Relaxed structures: In0.25Al0.1875Ga0.5625As/Al0.5Ga0.5As0.75Sb0.25 on GaAs(001)

Each layer is strained to the substrate's lattice, and an alloy is one quasirandom cell.

A superlattice of the two layers (Al17As43Ga24In7Sb5), relaxed in r2SCAN:
96
Lattice="7.9917 0 0 0 7.9917 0 0 0 35.2858" pbc="T T T"
Ga 3.999 4.035 0.734
Ga 7.989 4.018 0.671
In 4.035 7.96 0.708
In 7.953 7.975 0.674
As 1.97 4.091 2.099
As 6.025 4.009 2.163
As 1.986 7.883 2.264
As 6.006 0.006 2.386
In 1.97 2.038 3.681
Al 6.022 2.06 3.686
Ga 1.964 5.94 3.693
Al 6.017 5.945 3.687
As 4.091 2.104 5.142
As 3.993 5.884 5.059
As 7.898 2.001 5.246
As 7.985 5.976 5.169
Ga 4.005 4.014 6.612
Ga 7.981 4.006 6.625
In 4.009 7.969 6.611
Ga 7.98 7.97 6.64
As 1.999 3.997 8.022
As 5.991 4.002 8.037
As 1.914 0 8.149
As 6.081 7.983 8.169
Ga 1.982 2.047 9.51
Al 6.01 2.042 9.506
Ga 1.98 5.947 9.505
Ga 6.008 5.945 9.497
As 4.001 2.084 10.906
As 7.986 2.104 10.942
As 4.008 5.916 10.885
As 7.976 5.894 10.921
Ga 4.02 4.015 12.407
In 4.014 7.983 12.447
Ga 7.968 4.013 12.451
In 7.971 7.982 12.453
As 2.009 4.085 13.801
As 5.983 3.998 13.919
As 2 7.899 14.042
As 5.989 0.013 14.122
In 2.004 2.076 15.43
Al 5.99 2.05 15.446
Ga 2.005 5.914 15.416
Al 5.991 5.955 15.425
As 0.007 5.939 16.846
As 3.994 5.945 16.861
As 4.087 2.044 16.966
As 7.901 2.049 16.956
Al 0.075 7.963 18.234
Al 3.924 7.967 18.251
Ga 4.028 4.024 18.399
Al 7.973 4.025 18.382
As 1.993 7.988 19.732
As 1.997 4.004 19.765
Sb 6.002 7.955 19.813
As 6.008 4.024 19.861
Al 1.988 1.998 21.161
Ga 2.003 5.994 21.187
Ga 6.003 2.068 21.316
Ga 5.996 5.915 21.386
As 3.94 2.009 22.632
As 0.058 2.012 22.678
As 0.07 5.982 22.703
As 3.935 5.983 22.702
Al 0.112 0.006 24.098
Ga 3.916 0.032 24.075
Ga 0.11 3.994 24.125
Ga 3.898 3.965 24.089
As 2.021 0.025 25.617
Sb 5.986 0.029 25.625
As 2.023 3.968 25.621
Sb 5.98 3.965 25.634
Al 2.083 5.983 26.991
Al 2.009 2.008 27.088
Ga 5.879 5.999 27.208
Al 5.995 1.989 27.327
As 0.077 2.01 28.626
As 3.928 2.001 28.628
Sb 0.046 5.992 28.62
As 3.908 5.984 28.624
Al 3.865 -0.001 30.039
Al 0.139 0.106 30.137
Ga 3.954 3.99 30.079
Al 0.023 3.9 30.165
As 5.965 3.957 31.506
Sb 5.97 0.028 31.578
As 2.012 3.966 31.574
As 2.033 0.018 31.659
Ga 2.002 5.945 33.017
Ga 5.988 5.868 33.009
Al 2.024 2.034 33.066
Ga 5.948 2.116 33.105
As 4.012 5.885 34.435
As 7.976 5.891 34.411
As 0 2.105 34.455
As 3.976 2.111 34.533
